Relaxed structures: P42/mnm IrO2(100) on Fd-3m MgAl2O4(110)

3 cells of IrO2(100) on 1 of MgAl2O4(110), with [01-1] along [1-10]; the film is strained by +4.2% and +4.1% in the plane and −5.6% along its normal. The learned potential PET-MAD placed the film on the substrate, for up to three pairs of terminations. DFT then relaxed up to 6 Å on each side of the interface, with the rest of the substrate held and the rest of the film rigid, and the same atoms of each slab alone.

The strained slab of P42/mnm IrO2(100) alone (18 Ir and 36 O atoms), relaxed in r2SCAN+rVV10:
54
Lattice="5.7005 0 0 0 8.0617 0 0 0 25.6" pbc="T T F"
O 0.587 1.234 6.657
O 4.387 3.922 6.657
O 2.487 6.609 6.657
Ir 2.087 0.282 7.552
Ir 0.187 2.969 7.552
Ir 3.988 5.657 7.552
O 1.878 2.15 8.338
O 5.678 4.837 8.339
O 3.778 7.524 8.339
O 4.666 2.107 8.763
O 2.766 4.794 8.763
O 0.866 7.482 8.763
Ir 4.962 0.298 9.638
Ir 3.062 2.985 9.638
Ir 1.162 5.672 9.638
O 3.331 1.157 10.469
O 1.431 3.844 10.469
O 5.231 6.531 10.469
O 0.484 1.16 10.92
O 4.284 3.847 10.92
O 2.384 6.534 10.92
Ir 2.124 0.306 11.752
Ir 0.224 2.993 11.752
Ir 4.024 5.68 11.752
O 1.884 2.153 12.546
O 5.684 4.84 12.546
O 3.784 7.527 12.546
O 4.734 2.149 13.067
O 2.834 4.836 13.067
O 0.934 7.524 13.067
Ir 4.97 0.297 13.863
Ir 3.07 2.984 13.863
Ir 1.17 5.671 13.863
O 3.323 1.15 14.702
O 1.423 3.838 14.702
O 5.224 6.525 14.702
O 0.483 1.155 15.139
O 4.284 3.843 15.139
O 2.384 6.53 15.139
Ir 2.115 0.294 15.985
Ir 0.215 2.981 15.985
Ir 4.016 5.669 15.985
O 1.804 2.089 16.887
O 5.604 4.777 16.887
O 3.704 7.464 16.887
O 4.729 2.143 17.268
O 2.829 4.83 17.268
O 0.929 7.518 17.268
Ir 4.935 0.269 18.069
Ir 3.035 2.956 18.069
Ir 1.135 5.643 18.069
O 3.515 1.277 19.008
O 1.615 3.964 19.008
O 5.416 6.651 19.008
